Relaxed point defects in Zn3SiAl6P4Se8 (P2)

Each is one defect in a periodic cell, named by the atoms that it adds and removes. Nearby atoms may have rearranged, and its site needn't be the most stable one. Unless it was free, the lattice is the bulk crystal's, which may come from another functional.

One Se vacancy (Al24P16Se31Si4Zn12, charge +2), relaxed in r2SCAN:
87
Lattice="-0.0328 0 10.968 -10.8244 0 -5.4701 0 -16.6374 0" pbc="T T T"
Al -10.801 -11.174 -5.441
P -9.478 -4.215 -4.105
Se -9.57 -9.729 -3.996
Zn -5.366 -13.919 -2.688
Al -8.135 -11.159 -2.738
Al -8.123 -5.586 -2.735
Al -5.433 -2.849 -2.745
Se -6.66 -9.761 -1.467
Se -9.433 -1.388 -1.463
Se -6.994 -15.286 -1.431
Se -9.571 -7.026 -1.449
Se -4.147 -7.032 -1.445
P -6.783 -4.205 -1.37
Se -4.008 -1.398 -1.449
P -9.418 -12.574 -1.327
P -3.999 -12.583 -1.319
Si -8.118 -13.875 -0.001
Si -2.712 -13.876 0.018
Al -10.836 -11.191 0.017
Al -5.405 -11.205 -0.004
Zn -8.128 -8.381 -0.012
Zn -2.71 -8.387 0.008
Al -5.44 -5.594 -0.002
Al -0.007 -5.587 -0.003
Al -2.77 -2.89 0.006
Al -8.136 -2.831 0
Zn -10.829 -0.057 0.04
Zn -5.462 -0.022 -0.036
P -6.812 -12.578 1.322
P -1.371 -12.595 1.33
Se -9.29 -15.296 1.37
Se -3.902 -15.311 1.358
P -9.477 -4.221 1.369
P -4.097 -4.243 1.389
Se -4.165 -9.767 1.474
Se -9.594 -9.734 1.474
Se -6.7 -7.042 1.455
Se -1.276 -7.028 1.455
Se -6.847 -1.388 1.461
Se -1.518 -1.435 1.521
Zn -10.789 -13.881 2.69
Zn -5.362 -13.834 2.678
Al -2.707 -11.194 2.741
Al -8.102 -11.148 2.699
Al -8.139 -5.595 2.748
Al -5.444 -2.867 2.748
Al -2.727 -5.601 2.752
Al -0.01 -2.892 2.757
Zn -0.293 -13.681 3.062
Se -1.26 -9.759 4.016
Se -6.669 -9.745 4.026
Se -9.586 -7.03 4.041
Se -4.167 -7.036 4.049
Se -9.415 -1.386 4.013
Se -4.024 -1.397 4.031
Se -6.962 -15.264 4.149
P -9.441 -12.546 4.143
P -6.803 -4.215 4.122
P -1.384 -4.222 4.122
Se -1.598 -15.337 4.163
P -4.021 -12.583 4.162
Si -7.783 -13.505 5.201
Si -2.74 -13.869 5.528
Al -5.367 -11.151 5.476
Zn -8.139 -8.37 5.484
Zn -2.714 -8.381 5.49
Al -5.437 -5.577 5.492
Al -0.02 -5.589 5.483
Al -8.147 -2.852 5.505
Al -2.736 -2.845 5.491
Zn -5.392 -0.05 5.535
P -1.4 -12.577 6.823
Se -3.91 -15.293 6.897
P -6.772 -12.55 6.872
Se -6.709 -7.028 6.943
Se -1.289 -7.026 6.946
P -4.094 -4.204 6.864
Se -6.899 -1.361 6.946
Se -4.159 -9.746 6.983
Se -1.442 -1.406 6.955
Al -2.708 -11.206 8.246
Al -2.745 -5.586 8.228
Al -0.024 -2.893 8.2
Se -1.263 -9.765 9.519
Se -1.465 -15.231 9.623
P -1.395 -4.211 9.6
Zn -0.386 -0.443 10.708

One Se vacancy (Al24P16Se31Si4Zn12, charge -2), loosely relaxed in r2SCAN:
87
Lattice="-0.0328 0 10.968 -10.8244 0 -5.4701 0 -16.6374 0" pbc="T T T"
Zn -10.209 -15.243 -4.662
P -9.47 -4.218 -4.115
Se -9.581 -9.786 -4.011
Al -8.167 -11.316 -2.776
Al -8.129 -5.582 -2.758
Zn -5.473 -13.867 -2.735
Se -6.709 -9.838 -1.505
Se -4.146 -7.035 -1.452
Se -3.995 -1.398 -1.458
Se -7 -15.296 -1.398
P -9.52 -12.663 -1.368
Se -9.555 -7.03 -1.449
P -6.783 -4.208 -1.387
Se -9.451 -1.403 -1.447
P -4.008 -12.614 -1.343
Zn -5.419 -16.621 -0.028
Si -8.17 -13.872 -0.011
Si -2.638 -13.847 0.006
Al -5.424 -11.255 -0.024
Zn -8.135 -8.458 -0.033
Zn -2.722 -8.456 -0.016
Al -10.839 -5.581 0.002
Al -5.423 -5.572 -0.014
Al -8.153 -2.835 -0.008
Al -2.664 -2.812 0.033
Se -3.869 -15.275 1.334
P -6.831 -12.592 1.314
Se -9.347 -15.274 1.379
P -1.402 -12.553 1.392
Se -9.608 -9.774 1.428
Se -6.716 -7.035 1.411
Se -1.298 -7.036 1.418
P -9.496 -4.216 1.383
P -4.068 -4.219 1.359
Se -6.835 -1.404 1.428
Se -1.365 -1.407 1.395
Se -4.212 -9.77 1.451
Zn -0.066 -14.111 2.749
Zn -5.391 -13.878 2.707
Al -8.136 -11.194 2.718
Al -8.141 -5.593 2.731
Al -2.727 -5.591 2.732
Al -5.434 -2.865 2.732
Al -0.054 -2.842 2.69
Al -2.741 -11.21 2.753
Al -10.8 -2.821 2.809
Se -6.852 -15.325 3.991
Se -6.673 -9.758 4.008
Se -1.276 -9.762 4.015
Se -9.572 -7.039 4.041
Se -4.156 -7.037 4.043
Se -4.014 -1.423 4.029
P -9.415 -12.536 4.11
P -6.797 -4.225 4.104
P -1.371 -4.232 4.097
Se -9.476 -1.37 4.104
Se -1.666 -15.304 4.177
P -4.059 -12.58 4.168
Si -8.228 -14.047 5.407
Al -0.037 -11.265 5.449
Al -8.193 -2.814 5.434
Zn -5.427 -16.626 5.469
Zn -0.05 -16.627 5.472
Si -2.785 -13.879 5.54
Al -10.848 -11.261 5.49
Al -5.504 -11.268 5.495
Zn -8.153 -8.454 5.479
Zn -2.744 -8.453 5.492
Al -5.442 -5.578 5.474
Al -2.711 -2.847 5.477
P -6.904 -12.667 6.765
P -1.438 -12.59 6.826
Se -3.952 -15.292 6.946
Se -4.218 -9.793 6.947
Se -6.726 -7.034 6.914
Se -1.315 -7.03 6.911
P -4.091 -4.212 6.85
Se -6.874 -1.389 6.911
Se -1.428 -1.424 6.94
Zn -0.028 -13.831 8.247
Al -2.751 -11.222 8.225
Al -2.739 -5.581 8.223
Al -5.453 -2.832 8.216
Se -1.282 -9.787 9.493
P -1.391 -4.219 9.582
Se -1.237 -15.247 9.86
Al -0.034 -5.576 10.951

One Se vacancy (Al24P16Se31Si4Zn12, charge +1, atomic moments summing to 0.4 μB), relaxed in r2SCAN:
87
Lattice="-0.0328 0 10.968 -10.8244 0 -5.4701 0 -16.6374 0" pbc="T T T"
P -9.476 -4.21 -4.106
Se -9.564 -9.751 -4.001
Al -8.093 -11.189 -2.757
Zn -5.4 -13.868 -2.721
Al -8.121 -5.585 -2.739
Al -10.829 -2.882 -2.713
Se -6.65 -9.761 -1.463
Se -9.439 -1.38 -1.451
Se -6.985 -15.28 -1.425
Se -9.565 -7.02 -1.447
Se -4.142 -7.028 -1.441
P -6.781 -4.204 -1.372
Se -4.009 -1.396 -1.446
P -9.405 -12.571 -1.329
P -3.997 -12.583 -1.327
Zn -5.446 -16.624 -0.029
Si -8.111 -13.872 0.007
Si -2.714 -13.873 0.017
Al -10.826 -11.196 0.015
Al -5.403 -11.216 -0.001
Zn -8.129 -8.404 -0.017
Zn -2.706 -8.411 -0.003
Al -10.839 -5.582 0.011
Al -5.436 -5.589 -0.002
Al -2.765 -2.88 0.003
Al -8.132 -2.825 -0.002
Zn -10.83 -0.008 0.041
P -6.8 -12.585 1.332
P -1.367 -12.593 1.322
Se -9.294 -15.281 1.384
Se -3.896 -15.295 1.365
Se -6.704 -7.036 1.446
Se -1.281 -7.026 1.446
P -9.474 -4.215 1.371
P -4.093 -4.235 1.388
Se -4.16 -9.768 1.473
Se -9.578 -9.746 1.47
Se -6.839 -1.384 1.451
Se -1.505 -1.429 1.514
Zn -5.404 -13.868 2.74
Zn -10.78 -13.84 2.734
Al -8.105 -11.181 2.729
Al -2.703 -11.205 2.741
Al -8.136 -5.593 2.748
Al -2.724 -5.597 2.748
Al -5.441 -2.857 2.748
Zn -0.26 -13.684 3.033
Se -1.252 -9.759 4.011
Se -6.663 -9.738 4.016
Se -9.58 -7.024 4.045
Se -4.159 -7.03 4.048
Se -9.42 -1.384 4.015
Se -4.029 -1.398 4.042
Se -6.94 -15.272 4.113
P -9.415 -12.545 4.143
P -6.801 -4.209 4.121
P -1.381 -4.218 4.118
Se -1.595 -15.321 4.15
P -4.02 -12.579 4.156
Si -8.038 -13.768 5.444
Zn -5.431 -16.628 5.494
Si -2.746 -13.858 5.526
Al -10.815 -11.205 5.49
Al -5.394 -11.173 5.479
Zn -8.139 -8.401 5.483
Zn -2.708 -8.394 5.488
Al -5.436 -5.577 5.49
Al -8.144 -2.841 5.507
Al -2.735 -2.838 5.49
P -1.395 -12.578 6.82
P -6.77 -12.538 6.83
Se -3.915 -15.284 6.892
Se -6.713 -7.023 6.936
Se -1.286 -7.017 6.939
P -4.091 -4.203 6.863
Se -6.884 -1.361 6.941
Se -1.435 -1.399 6.945
Se -4.15 -9.746 6.964
Al -2.707 -11.204 8.235
Al -2.743 -5.585 8.227
Al -0.025 -2.884 8.201
Al -5.464 -2.843 8.221
Se -1.259 -9.763 9.51
Se -1.485 -15.233 9.608
P -1.393 -4.209 9.598
Zn -0.374 -0.396 10.709
Al -0.038 -5.585 10.964

One Se vacancy (Al24P16Se31Si4Zn12, charge -1, atomic moments summing to 0.5 μB), relaxed in r2SCAN:
87
Lattice="-0.0328 0 10.968 -10.8244 0 -5.4701 0 -16.6374 0" pbc="T T T"
Zn -10.267 -15.193 -4.841
P -9.469 -4.219 -4.106
Se -9.581 -9.787 -4.02
Al -8.148 -11.28 -2.772
Zn -5.463 -13.885 -2.746
Al -8.126 -5.582 -2.748
Se -6.696 -9.821 -1.493
Se -3.987 -1.399 -1.454
Se -6.996 -15.314 -1.411
P -9.49 -12.658 -1.381
P -4.018 -12.618 -1.359
Se -9.56 -7.024 -1.44
Se -4.146 -7.032 -1.447
P -6.779 -4.21 -1.374
Se -9.44 -1.413 -1.447
Si -8.155 -13.891 -0.019
Si -2.683 -13.86 -0.008
Al -5.425 -11.259 -0.027
Zn -8.132 -8.43 -0.024
Zn -2.714 -8.432 -0.015
Al -5.416 -5.569 -0.002
Al -8.146 -2.84 0.007
Al -2.649 -2.797 0.046
Zn -5.425 -0.016 -0.031
Se -3.892 -15.283 1.338
P -6.831 -12.606 1.31
P -1.398 -12.57 1.345
Se -9.327 -15.294 1.369
Se -9.605 -9.783 1.424
Se -4.189 -9.795 1.443
Se -6.709 -7.034 1.426
Se -1.292 -7.038 1.429
P -9.496 -4.21 1.393
P -4.058 -4.209 1.365
Se -6.838 -1.398 1.444
Se -1.352 -1.38 1.418
Zn -10.845 -13.865 2.743
Zn -5.432 -13.905 2.719
Al -8.13 -11.197 2.703
Al -8.139 -5.587 2.741
Al -2.723 -5.586 2.738
Al -5.435 -2.868 2.739
Al -0.053 -2.847 2.698
Zn -0.111 -14.004 2.774
Al -2.738 -11.224 2.753
Al -10.797 -2.818 2.823
Se -6.676 -9.771 4.004
Se -1.277 -9.78 4.012
Se -9.576 -7.038 4.042
Se -4.158 -7.032 4.042
Se -4.023 -1.414 4.035
Se -6.924 -15.317 4.076
P -4.058 -12.611 4.148
P -9.433 -12.545 4.096
P -6.798 -4.218 4.116
P -1.371 -4.227 4.109
Se -9.48 -1.357 4.122
Se -1.626 -15.343 4.151
Si -8.235 -13.962 5.438
Al -0.032 -11.265 5.448
Al -8.195 -2.812 5.448
Si -2.764 -13.892 5.509
Al -5.481 -11.266 5.477
Al -10.848 -11.235 5.463
Zn -8.147 -8.434 5.476
Zn -2.742 -8.434 5.487
Al -5.444 -5.578 5.484
Al -0.019 -5.577 5.486
Al -2.716 -2.845 5.484
Zn -5.435 -0.02 5.493
Zn -0.031 -0.042 5.489
P -6.893 -12.652 6.777
P -1.431 -12.605 6.811
Se -3.927 -15.295 6.917
Se -4.213 -9.801 6.937
Se -6.723 -7.038 6.925
Se -1.313 -7.033 6.922
P -4.091 -4.21 6.857
Se -6.879 -1.39 6.934
Se -1.431 -1.423 6.953
Al -2.747 -11.23 8.21
Al -2.736 -5.576 8.231
Al -5.451 -2.839 8.228
Se -1.29 -9.782 9.477
P -1.388 -4.212 9.594
Se -1.285 -15.276 9.832
Al -0.033 -5.575 10.96

One P vacancy (Al24P15Se32Si4Zn12, charge +3), relaxed in r2SCAN:
87
Lattice="-0.0328 0 10.968 -10.8244 0 -5.4701 0 -16.6374 0" pbc="T T T"
Zn -10.808 -0.07 -5.454
P -9.468 -4.209 -4.12
Se -9.257 -15.287 -4.039
Se -9.625 -9.688 -4.014
Al -7.802 -10.839 -3.157
Al -8.123 -5.566 -2.746
Al -10.831 -2.876 -2.74
Se -9.596 -7.009 -1.472
Se -4.16 -7.031 -1.463
Se -9.376 -1.406 -1.488
Se -3.951 -1.404 -1.496
Se -6.731 -9.793 -1.386
P -6.769 -4.214 -1.371
Se -6.925 -15.334 -1.323
P -4.047 -12.607 -1.336
Si -2.734 -13.873 -0.012
Al -5.38 -11.233 0.002
Zn -2.722 -8.36 -0.019
Zn -8.151 -8.251 -0.016
Al -5.412 -5.571 -0.002
Al -8.116 -2.848 0.003
Al -2.695 -2.844 -0.001
Zn -10.819 -0.193 -0.01
Zn -5.309 -0.157 0.045
Si -7.749 -14.238 0.408
P -1.447 -12.526 1.297
Se -9.386 -15.297 1.411
Se -3.88 -15.287 1.393
P -6.77 -12.567 1.404
Se -9.509 -9.783 1.438
Se -1.286 -7.028 1.436
P -9.486 -4.201 1.373
P -4.063 -4.204 1.366
Se -4.187 -9.753 1.458
Se -6.688 -7.023 1.461
Se -6.837 -1.392 1.466
Se -1.421 -1.393 1.467
Zn -0.337 -14.198 2.387
Al -2.755 -11.186 2.744
Al -8.136 -5.562 2.741
Al -2.723 -5.575 2.734
Zn -5.377 -13.937 2.818
Al -8.147 -11.229 2.813
Al -10.844 -2.862 2.76
Al -5.42 -2.864 2.754
Se -6.694 -9.774 4.042
Se -1.279 -9.697 3.98
Se -9.602 -7.02 4.001
Se -4.198 -7.019 4.006
Se -9.426 -1.377 4.031
Se -4.003 -1.379 4.015
Se -6.964 -15.286 4.148
P -6.795 -4.201 4.122
P -1.38 -4.205 4.106
Se -1.459 -15.274 4.198
P -9.471 -12.578 4.192
P -4.012 -12.587 4.153
Zn -8.147 -8.295 5.442
Si -8.159 -13.867 5.492
Si -2.737 -13.868 5.495
Al -5.403 -11.225 5.467
Zn -2.788 -8.292 5.489
Al -5.44 -5.564 5.484
Al -0.026 -5.556 5.476
Al -8.143 -2.824 5.492
Al -2.733 -2.833 5.477
Zn -5.42 -0.063 5.494
Al -0.442 -10.837 5.817
P -6.794 -12.632 6.82
P -4.077 -4.213 6.849
Se -3.895 -15.298 6.86
P -1.438 -12.614 6.873
Se -4.191 -9.773 6.946
Se -6.712 -7.028 6.939
Se -1.293 -7.025 6.925
Se -6.853 -1.385 6.957
Se -1.451 -1.393 6.958
Zn -5.404 -13.917 8.241
Al -2.74 -5.58 8.228
Al -5.44 -2.871 8.223
Zn -0.045 -13.863 8.322
Al -2.777 -11.205 8.27
Se -1.294 -9.757 9.481
Se -1.549 -15.292 9.622
P -1.383 -4.215 9.592
Al -0.045 -11.186 10.942
Al -0.033 -5.577 10.957

One P vacancy (Al24P15Se32Si4Zn12, charge -3), loosely relaxed in r2SCAN:
87
Lattice="-0.0328 0 10.968 -10.8244 0 -5.4701 0 -16.6374 0" pbc="T T T"
Se -9.262 -15.302 -4.174
P -9.46 -4.199 -4.096
Se -9.682 -9.739 -4.019
Zn -10.522 -13.522 -2.867
Al -8.125 -5.607 -2.736
Al -10.823 -2.839 -2.732
Al -8.953 -12.078 -1.66
Se -9.414 -1.38 -1.454
Se -3.969 -1.418 -1.452
P -4.074 -12.596 -1.374
Se -7.086 -10.208 -1.431
Se -9.527 -7.044 -1.406
Se -4.144 -7.019 -1.431
P -6.777 -4.2 -1.385
Se -6.841 -15.323 -1.34
Si -8.031 -13.698 -0.069
Zn -5.348 -16.579 0.011
Zn -10.8 -16.493 -0.032
Si -2.713 -13.806 -0.034
Al -5.474 -11.253 0.005
Al -10.663 -11.157 -0.03
Zn -8.128 -8.594 0.048
Zn -2.685 -8.465 -0.011
Al -10.83 -5.594 -0.005
Al -5.426 -5.563 -0.001
Al -8.124 -2.815 -0.007
Al -2.691 -2.846 -0.012
Se -9.253 -15.194 1.311
P -1.406 -12.537 1.262
Se -3.816 -15.271 1.382
P -6.715 -12.619 1.45
Se -4.183 -9.765 1.432
Se -6.714 -7.009 1.413
Se -1.289 -6.995 1.425
P -9.483 -4.201 1.358
P -4.064 -4.197 1.373
Se -6.818 -1.394 1.441
Se -1.395 -1.401 1.416
Se -9.591 -9.682 1.665
Zn -10.782 -13.804 2.69
Al -2.701 -11.195 2.726
Al -8.138 -5.578 2.73
Al -2.725 -5.581 2.737
Al -5.423 -2.837 2.742
Zn -5.344 -13.886 2.821
Al -8.097 -11.223 2.773
Se -1.325 -9.713 4.034
Se -9.45 -1.41 4.028
Se -3.988 -1.392 4.022
Se -6.922 -15.327 4.061
Se -1.375 -15.076 4.05
Se -6.649 -9.787 4.068
Se -9.543 -6.985 4.057
Se -4.169 -6.99 4.056
P -6.793 -4.192 4.102
P -1.363 -4.209 4.1
P -9.427 -12.584 4.164
P -4 -12.541 4.185
Zn -10.853 -16.558 5.461
Zn -5.384 -16.56 5.475
Si -8.057 -13.853 5.487
Si -2.642 -13.8 5.468
Al -10.818 -11.149 5.482
Zn -8.237 -8.593 5.532
Zn -2.806 -8.518 5.495
Al -10.839 -5.567 5.484
Al -5.462 -5.567 5.491
Al -8.141 -2.82 5.487
Al -2.707 -2.822 5.476
Al -5.537 -11.333 5.566
Se -3.836 -15.252 6.825
P -1.358 -12.497 6.786
P -4.073 -4.204 6.848
P -6.986 -12.558 6.909
Se -6.758 -7.024 6.895
Se -1.335 -7.019 6.889
Se -6.815 -1.391 6.915
Se -1.395 -1.369 6.882
Se -4.276 -9.802 6.984
Zn -5.512 -13.869 8.156
Al -2.765 -11.236 8.198
Al -2.74 -5.595 8.217
Al -5.431 -2.848 8.223
Al -0.024 -2.846 8.192
Se -1.328 -9.771 9.434
Se -1.538 -15.221 9.555
P -1.379 -4.213 9.569

One P vacancy (Al24P15Se32Si4Zn12, charge +1), relaxed in r2SCAN:
87
Lattice="-0.0328 0 10.968 -10.8244 0 -5.4701 0 -16.6374 0" pbc="T T T"
Al -10.823 -5.574 -5.465
Se -9.281 -15.296 -4.064
P -9.465 -4.207 -4.098
Se -9.586 -9.811 -3.955
Zn -5.409 -13.888 -2.729
Al -8.11 -11.235 -2.708
Al -8.117 -5.579 -2.726
Al -10.826 -2.856 -2.719
Al -5.412 -2.853 -2.729
Se -6.995 -15.182 -1.361
P -4.006 -12.559 -1.376
Se -6.705 -9.807 -1.441
Se -9.564 -7.022 -1.431
Se -4.141 -7.035 -1.436
P -6.771 -4.212 -1.354
Se -9.409 -1.388 -1.436
Se -4.026 -1.37 -1.44
Si -8.212 -13.653 -0.072
Zn -5.479 -16.612 0.003
Si -2.738 -13.86 -0.043
Al -10.76 -11.301 -0.002
Al -5.377 -11.212 0.022
Zn -8.131 -8.369 0.015
Zn -2.689 -8.391 0.004
Al -10.836 -5.569 0.025
Al -5.414 -5.579 0.014
Al -8.126 -2.835 0.019
Al -2.724 -2.823 0.003
Zn -0.005 -0.047 0.01
Zn -10.78 -0.017 0.063
Se -9.287 -15.178 1.331
P -6.808 -12.547 1.335
P -1.451 -12.541 1.294
Se -3.914 -15.261 1.354
Se -9.568 -9.825 1.434
P -9.477 -4.212 1.4
P -4.062 -4.21 1.384
Se -4.154 -9.741 1.48
Se -6.691 -7.034 1.468
Se -1.265 -7.025 1.459
Se -6.857 -1.382 1.475
Se -1.429 -1.395 1.472
Zn -0.285 -14.144 2.437
Zn -5.45 -13.881 2.736
Zn -10.845 -13.906 2.763
Al -8.103 -11.212 2.775
Al -2.749 -11.213 2.768
Al -8.133 -5.591 2.769
Al -2.711 -5.584 2.753
Al -5.426 -2.849 2.75
Se -1.2 -9.849 4.012
Se -9.429 -1.388 4.044
Se -4.016 -1.38 4.038
Se -6.983 -15.276 4.119
Se -1.503 -15.285 4.149
Se -6.689 -9.75 4.057
Se -9.575 -7.042 4.065
Se -4.126 -7.046 4.058
P -6.781 -4.213 4.126
P -1.367 -4.206 4.121
P -9.464 -12.582 4.158
P -4.076 -12.583 4.168
Si -8.161 -13.858 5.486
Si -2.744 -13.856 5.48
Al -10.85 -11.21 5.482
Al -5.455 -11.2 5.528
Zn -8.144 -8.4 5.53
Zn -2.675 -8.433 5.491
Al -5.42 -5.583 5.496
Al -8.137 -2.833 5.5
Al -2.722 -2.824 5.49
Zn -5.438 0.001 5.49
P -1.378 -12.617 6.792
Se -3.9 -15.277 6.862
P -6.857 -12.61 6.851
Se -1.274 -7.034 6.941
P -4.073 -4.206 6.867
Se -6.852 -1.384 6.948
Se -1.426 -1.384 6.949
Se -4.155 -9.766 6.963
Se -6.704 -7.027 6.957
Al -2.671 -11.193 8.208
Al -2.731 -5.591 8.231
Al -0.024 -2.858 8.236
Se -1.244 -9.738 9.498
Se -1.546 -15.291 9.606
P -1.395 -4.208 9.604

One P vacancy (Al24P15Se32Si4Zn12, charge -1), relaxed in r2SCAN:
87
Lattice="-0.0328 0 10.968 -10.8244 0 -5.4701 0 -16.6374 0" pbc="T T T"
Se -9.656 -9.697 -4.094
P -9.472 -4.214 -4.097
Se -9.334 -15.151 -4.028
Al -8.558 -11.415 -2.786
Zn -5.484 -13.843 -2.706
Zn -10.558 -13.349 -2.698
Al -8.127 -5.597 -2.73
Al -10.83 -2.846 -2.72
Al -5.416 -2.849 -2.723
Se -6.911 -10.042 -1.52
P -3.987 -12.575 -1.379
Se -9.558 -7.034 -1.424
Se -4.155 -7.031 -1.446
P -6.786 -4.212 -1.363
Se -9.428 -1.379 -1.43
Se -4.064 -1.356 -1.417
Se -7.116 -15.084 -1.263
Al -10.322 -11.825 -0.243
Zn -5.531 -16.492 -0.007
Si -2.714 -13.852 0.004
Al -5.459 -11.288 -0.014
Zn -8.148 -8.514 -0.016
Zn -2.713 -8.459 -0.031
Al -10.838 -5.579 0.016
Al -5.43 -5.584 0.005
Al -8.133 -2.818 0.011
Al -2.737 -2.81 -0.002
Zn -10.795 -16.55 0.055
Zn -0.006 -16.569 0.085
Si -8.365 -13.688 0.263
P -1.424 -12.522 1.289
Se -9.595 -10.006 1.302
Se -3.889 -15.282 1.383
Se -4.211 -9.765 1.417
Se -6.732 -7.05 1.419
Se -1.297 -7.024 1.419
P -9.492 -4.19 1.388
P -4.069 -4.215 1.38
P -6.753 -12.607 1.459
Se -6.836 -1.389 1.462
Se -1.433 -1.398 1.47
Se -9.282 -15.401 1.579
Al -2.723 -11.183 2.739
Al -8.136 -5.579 2.734
Al -2.718 -5.598 2.747
Al -5.419 -2.842 2.749
Zn -5.375 -13.894 2.822
Al -8.101 -11.212 2.767
Se -1.148 -9.97 4.046
Se -6.672 -9.737 4.034
Se -9.572 -7.007 4.034
Se -4.009 -1.37 4.042
Se -1.28 -15.019 4.08
Se -4.099 -7.063 4.072
P -6.777 -4.217 4.116
P -1.37 -4.211 4.111
Se -9.465 -1.384 4.101
Se -6.95 -15.296 4.151
P -9.464 -12.578 4.153
P -4.031 -12.557 4.194
Zn -2.606 -8.574 5.444
Zn -5.423 -16.621 5.526
Si -8.147 -13.852 5.49
Si -2.667 -13.817 5.495
Al -5.471 -11.209 5.532
Zn -8.146 -8.419 5.479
Al -5.413 -5.599 5.485
Al -8.142 -2.839 5.501
Al -2.723 -2.825 5.483
P -1.274 -12.605 6.757
Se -3.894 -15.244 6.853
P -6.922 -12.555 6.853
Se -6.716 -7.029 6.934
Se -1.293 -7.035 6.913
P -4.081 -4.203 6.861
Se -1.438 -1.37 6.917
Se -4.167 -9.769 6.966
Se -6.862 -1.392 6.958
Al -2.646 -11.227 8.146
Al -2.738 -5.6 8.215
Al -0.034 -2.824 8.231
Zn -0.031 -13.937 8.256
Se -1.264 -9.716 9.412
Se -1.571 -15.3 9.63
P -1.41 -4.194 9.585
Al -0.072 -11.178 10.897
Al -0.044 -5.568 10.955

One P vacancy (Al24P15Se32Si4Zn12, charge +2, atomic moments summing to 0.4 μB), relaxed in r2SCAN:
87
Lattice="-0.0328 0 10.968 -10.8244 0 -5.4701 0 -16.6374 0" pbc="T T T"
Zn -10.816 -0.063 -5.45
P -9.467 -4.208 -4.113
Se -9.262 -15.296 -4.044
Se -9.613 -9.713 -4.011
Al -7.835 -10.908 -3.099
Zn -5.402 -13.933 -2.698
Al -8.119 -5.565 -2.741
Al -10.826 -2.866 -2.726
Se -9.591 -7.004 -1.463
Se -4.152 -7.03 -1.456
Se -9.405 -1.394 -1.452
Se -3.981 -1.395 -1.464
Se -6.92 -15.325 -1.351
Se -6.715 -9.794 -1.394
P -6.769 -4.214 -1.364
P -4.043 -12.597 -1.332
Si -2.732 -13.876 -0.015
Al -5.4 -11.251 0.042
Zn -2.719 -8.384 -0.015
Zn -8.143 -8.275 -0.018
Al -5.41 -5.572 0.003
Al -8.117 -2.834 0.006
Al -2.705 -2.835 -0.001
Zn -5.38 -0.057 0.02
Si -8.051 -13.945 0.09
Zn -10.782 -0.085 0.068
P -1.438 -12.532 1.301
Se -9.296 -15.317 1.44
Se -3.869 -15.291 1.391
P -6.781 -12.603 1.388
Se -9.512 -9.778 1.443
Se -1.286 -7.032 1.439
P -9.48 -4.201 1.38
P -4.061 -4.206 1.372
Se -4.174 -9.752 1.471
Se -6.686 -7.025 1.462
Se -6.833 -1.393 1.465
Se -1.424 -1.4 1.473
Zn -0.305 -14.176 2.42
Al -8.133 -5.568 2.746
Al -2.719 -5.577 2.737
Zn -10.822 -13.928 2.798
Zn -5.408 -13.932 2.775
Al -8.105 -11.245 2.781
Al -2.753 -11.203 2.752
Al -5.422 -2.857 2.751
Se -6.684 -9.773 4.048
Se -1.267 -9.722 3.992
Se -9.592 -7.019 4.02
Se -4.183 -7.022 4.017
Se -9.433 -1.387 4.037
Se -4.007 -1.385 4.028
Se -6.964 -15.293 4.144
P -4.026 -12.603 4.149
P -6.792 -4.205 4.122
P -1.377 -4.208 4.109
Se -1.471 -15.279 4.187
P -9.462 -12.586 4.168
Si -8.163 -13.873 5.484
Si -2.738 -13.867 5.493
Al -10.856 -11.209 5.465
Al -5.398 -11.224 5.475
Zn -8.135 -8.32 5.452
Zn -2.774 -8.318 5.496
Al -5.435 -5.565 5.487
Al -0.022 -5.554 5.484
Al -8.142 -2.827 5.494
Al -2.725 -2.831 5.484
Zn -5.431 -0.051 5.503
Al -0.374 -10.91 5.783
P -6.792 -12.638 6.812
Se -3.902 -15.291 6.859
P -1.426 -12.631 6.877
Se -6.71 -7.025 6.942
Se -1.289 -7.025 6.929
P -4.076 -4.211 6.856
Se -4.177 -9.773 6.955
Se -6.857 -1.396 6.961
Se -1.442 -1.395 6.953
Al -2.736 -5.579 8.23
Al -5.437 -2.863 8.234
Al -0.025 -2.862 8.229
Al -2.759 -11.213 8.271
Se -1.28 -9.759 9.488
Se -1.544 -15.296 9.621
P -1.386 -4.214 9.599
Al -0.034 -5.575 10.966
